Relaxed structures: P63/mmc Mg(0001) on R-3m Bi4Se3(0001)

13 cells of Mg(0001) on 7 of Bi4Se3(0001), with [52-70] along [41-50]; the film is strained by −0.2% and −0.2% in the plane and +0.2% along its normal. The learned potential PET-MAD placed the film on the substrate, for up to three pairs of terminations. DFT then relaxed up to 6 Å on each side of the interface, with the rest of the substrate held and the rest of the film rigid, and the same atoms of each slab alone.

The interface (Bi28Mg65Se21), relaxed in r2SCAN+rVV10:
114
Lattice="-2.1374 11.1063 0 -8.5496 -7.4042 0 0 0 38.4" pbc="T T F"
Se -8.548 -7.4 7.122
Se -6.411 -3.698 7.122
Se -8.548 0.004 7.122
Se -4.273 0.004 7.122
Se -6.411 3.707 7.122
Se -2.136 3.707 7.122
Se -4.273 7.409 7.122
Bi -8.547 -4.931 8.584
Bi -6.409 -1.229 8.584
Bi -2.134 -1.229 8.584
Bi -8.547 2.473 8.584
Bi -4.272 2.473 8.584
Bi -6.409 6.175 8.584
Bi -2.134 6.175 8.584
Se -8.547 -2.465 10.48
Se -4.272 -2.465 10.48
Se -6.41 1.237 10.48
Se -2.135 1.237 10.48
Se -8.547 4.939 10.48
Se -4.272 4.939 10.48
Se -2.135 8.642 10.48
Bi -6.412 -3.702 12.302
Bi -8.55 0 12.302
Bi -4.275 0 12.302
Bi 0 0 12.302
Bi -6.412 3.702 12.302
Bi -2.137 3.702 12.302
Bi -4.275 7.404 12.302
Se -8.537 -4.94 13.844
Se -6.399 -1.234 13.844
Se -2.117 -1.233 13.835
Se -8.541 2.454 13.833
Se -4.262 2.466 13.834
Se -6.4 6.165 13.842
Se -2.135 6.174 13.833
Bi -8.566 -2.461 16.286
Bi -4.249 -2.449 16.273
Bi -6.411 1.243 16.329
Bi -2.13 1.231 16.333
Bi -8.533 4.91 16.287
Bi -4.261 4.942 16.33
Bi -2.132 8.643 16.347
Bi -6.398 -3.701 17.953
Bi -8.539 -0.008 18.085
Bi -4.273 0.002 18.073
Bi -10.667 3.707 18.092
Bi -6.387 3.708 18.086
Bi -2.124 3.696 18.087
Bi -4.272 7.41 18.082
Mg -2.737 1.475 20.797
Mg -5.867 1.746 20.802
Mg -9.006 2.042 20.837
Mg -4.074 4.325 20.801
Mg -2.26 6.888 20.84
Mg -3.57 9.73 20.847
Mg -8.176 -6.193 20.94
Mg -4.543 -1.114 20.938
Mg -7.656 -0.817 20.945
Mg -0.919 4.052 20.925
Mg -7.221 4.617 20.93
Mg -6.365 -3.651 20.98
Mg -5.399 7.162 20.952
Mg -4.24 2.521 23.436
Mg -6.542 -5.453 23.54
Mg -4.731 -2.891 23.542
Mg -7.852 -2.599 23.54
Mg -2.915 -0.316 23.478
Mg -6.035 -0.032 23.501
Mg -9.173 0.244 23.489
Mg -1.125 2.245 23.496
Mg -7.361 2.793 23.474
Mg -10.482 3.091 23.492
Mg -2.442 5.088 23.472
Mg -5.555 5.351 23.497
Mg -3.744 7.933 23.493
Mg -8.178 -6.211 26.103
Mg -6.369 -3.648 26.103
Mg -4.561 -1.085 26.103
Mg -7.684 -0.8 26.103
Mg -2.752 1.478 26.103
Mg -5.876 1.763 26.103
Mg -9 2.048 26.103
Mg -0.943 4.041 26.103
Mg -4.067 4.326 26.103
Mg -7.191 4.61 26.103
Mg -2.259 6.889 26.103
Mg -5.383 7.174 26.103
Mg -3.574 9.736 26.103
Mg -6.532 -5.452 28.703
Mg -4.723 -2.889 28.703
Mg -7.847 -2.605 28.703
Mg -2.915 -0.326 28.703
Mg -6.039 -0.042 28.703
Mg -9.163 0.243 28.703
Mg -1.106 2.236 28.703
Mg -4.23 2.521 28.703
Mg -7.354 2.806 28.703
Mg -10.478 3.091 28.703
Mg -2.422 5.084 28.703
Mg -5.545 5.369 28.703
Mg -3.737 7.932 28.703
Mg -8.177 -6.21 31.322
Mg -6.368 -3.647 31.322
Mg -4.56 -1.084 31.322
Mg -7.684 -0.8 31.322
Mg -2.751 1.479 31.322
Mg -5.875 1.763 31.322
Mg -8.999 2.048 31.322
Mg -0.943 4.042 31.322
Mg -4.066 4.326 31.322
Mg -7.19 4.611 31.322
Mg -2.258 6.889 31.322
Mg -5.382 7.174 31.322
Mg -3.573 9.737 31.322

The strained slab of P63/mmc Mg(0001) alone (Mg65), relaxed in r2SCAN+rVV10:
65
Lattice="-2.1374 11.1063 0 -8.5496 -7.4042 0 0 0 24" pbc="T T F"
Mg -8.178 -6.213 6.786
Mg -6.371 -3.653 6.784
Mg -4.561 -1.089 6.785
Mg -7.685 -0.804 6.791
Mg -2.753 1.475 6.789
Mg -5.876 1.759 6.788
Mg -9 2.043 6.784
Mg -0.945 4.038 6.784
Mg -4.068 4.322 6.786
Mg -7.192 4.606 6.789
Mg -2.261 6.886 6.787
Mg -5.385 7.17 6.784
Mg -3.575 9.734 6.786
Mg -6.535 -5.455 9.407
Mg -4.727 -2.892 9.403
Mg -7.85 -2.607 9.405
Mg -2.918 -0.328 9.406
Mg -6.041 -0.043 9.403
Mg -9.169 0.242 9.406
Mg -1.11 2.235 9.405
Mg -4.233 2.52 9.406
Mg -7.358 2.804 9.406
Mg -10.481 3.087 9.402
Mg -2.425 5.084 9.404
Mg -5.548 5.367 9.405
Mg -3.742 7.931 9.405
Mg -8.181 -6.216 11.998
Mg -6.373 -3.654 11.998
Mg -4.564 -1.091 11.998
Mg -7.688 -0.806 11.998
Mg -2.756 1.472 11.998
Mg -5.88 1.757 11.998
Mg -9.003 2.042 11.998
Mg -0.947 4.035 11.998
Mg -4.071 4.32 11.998
Mg -7.195 4.605 11.998
Mg -2.262 6.883 11.998
Mg -5.386 7.168 11.998
Mg -3.578 9.731 11.998
Mg -6.535 -5.458 14.597
Mg -4.727 -2.895 14.597
Mg -7.851 -2.61 14.597
Mg -2.918 -0.332 14.597
Mg -6.042 -0.047 14.597
Mg -9.166 0.238 14.597
Mg -1.11 2.231 14.597
Mg -4.234 2.516 14.597
Mg -7.358 2.801 14.597
Mg -10.481 3.085 14.597
Mg -2.425 5.079 14.597
Mg -5.549 5.364 14.597
Mg -3.74 7.926 14.597
Mg -8.18 -6.216 17.216
Mg -6.372 -3.653 17.216
Mg -4.563 -1.09 17.216
Mg -7.687 -0.805 17.216
Mg -2.755 1.473 17.216
Mg -5.879 1.758 17.216
Mg -9.003 2.042 17.216
Mg -0.946 4.036 17.216
Mg -4.07 4.321 17.216
Mg -7.194 4.606 17.216
Mg -2.261 6.884 17.216
Mg -5.385 7.169 17.216
Mg -3.577 9.732 17.216

The interface (Bi28Mg65Se21), relaxed in r2SCAN+rVV10:
114
Lattice="-2.1374 11.1063 0 -8.5496 -7.4042 0 0 0 38.4" pbc="T T F"
Bi -8.549 -2.468 7.244
Bi -4.274 -2.468 7.244
Bi -6.412 1.234 7.244
Bi -2.137 1.234 7.244
Bi -8.549 4.936 7.244
Bi -4.274 4.936 7.244
Bi -2.137 8.638 7.244
Bi -6.41 -3.702 8.992
Bi -8.548 0 8.992
Bi -4.273 0 8.992
Bi -10.685 3.702 8.992
Bi -6.41 3.702 8.992
Bi -2.136 3.702 8.992
Bi -4.273 7.404 8.992
Se -8.548 -4.935 11.587
Se -6.411 -1.233 11.587
Se -2.136 -1.233 11.587
Se -8.548 2.469 11.587
Se -4.273 2.469 11.587
Se -6.411 6.172 11.587
Se -2.136 6.171 11.587
Bi -8.55 -2.468 13.089
Bi -4.275 -2.468 13.089
Bi -6.412 1.234 13.089
Bi -2.137 1.234 13.089
Bi -8.55 4.936 13.089
Bi -4.275 4.936 13.089
Bi -2.137 8.638 13.089
Se -6.425 -3.676 15.015
Se -4.272 -0.006 14.98
Se -8.512 0.055 15.005
Se -2.103 3.645 15.024
Se -6.382 3.701 15.032
Se -4.334 7.4 15.015
Se -2.156 11.062 15.023
Bi -2.165 -1.266 16.721
Bi -6.42 -1.203 16.71
Bi -4.235 2.447 16.73
Bi -2.138 6.173 16.697
Bi -8.522 -4.973 16.788
Bi -8.524 2.483 16.798
Bi -6.462 6.171 16.787
Se -4.268 4.933 18.228
Se -8.513 -2.485 18.259
Se -2.136 8.655 18.294
Se -4.333 -2.464 18.508
Se -6.37 1.237 18.501
Se -2.086 1.158 18.458
Se -8.53 4.876 18.743
Mg -4.315 -0.156 20.611
Mg -6.115 -2.72 20.726
Mg -1.186 -0.421 20.73
Mg -7.925 -5.263 20.832
Mg -9.244 -2.427 20.838
Mg -7.455 0.126 20.79
Mg -2.502 2.441 20.83
Mg -5.621 2.696 20.784
Mg -8.758 2.987 20.808
Mg -3.803 5.258 20.839
Mg -2.001 7.815 20.842
Mg -5.101 8.092 20.814
Mg -6.911 5.534 20.852
Mg -2.821 -1.192 23.325
Mg -5.927 -0.912 23.316
Mg -4.134 1.629 23.341
Mg -4.626 -3.762 23.372
Mg -7.739 -3.475 23.377
Mg -9.065 -0.633 23.396
Mg -1.006 1.36 23.373
Mg -7.259 1.932 23.369
Mg -10.39 2.22 23.375
Mg -2.323 4.207 23.405
Mg -5.44 4.48 23.39
Mg -8.569 4.777 23.421
Mg -3.64 7.053 23.398
Mg -7.919 -5.283 25.979
Mg -6.11 -2.72 25.979
Mg -9.234 -2.435 25.979
Mg -1.178 -0.442 25.979
Mg -4.301 -0.157 25.979
Mg -7.425 0.128 25.979
Mg -2.493 2.406 25.979
Mg -5.617 2.691 25.979
Mg -8.741 2.975 25.979
Mg -3.808 5.254 25.979
Mg -6.932 5.538 25.979
Mg -2 7.816 25.979
Mg -5.124 8.101 25.979
Mg -4.629 -3.764 28.578
Mg -7.753 -3.479 28.578
Mg -2.82 -1.2 28.578
Mg -5.944 -0.916 28.578
Mg -9.068 -0.631 28.578
Mg -1.012 1.363 28.578
Mg -4.136 1.647 28.578
Mg -7.259 1.932 28.578
Mg -10.383 2.217 28.578
Mg -2.327 4.21 28.578
Mg -5.451 4.495 28.578
Mg -8.575 4.78 28.578
Mg -3.642 7.058 28.578
Mg -7.919 -5.282 31.197
Mg -6.11 -2.719 31.197
Mg -9.234 -2.434 31.197
Mg -1.178 -0.441 31.197
Mg -4.302 -0.156 31.197
Mg -7.425 0.129 31.197
Mg -2.493 2.407 31.197
Mg -5.617 2.692 31.197
Mg -8.741 2.976 31.197
Mg -3.808 5.255 31.197
Mg -6.932 5.539 31.197
Mg -2 7.817 31.197
Mg -5.124 8.102 31.197
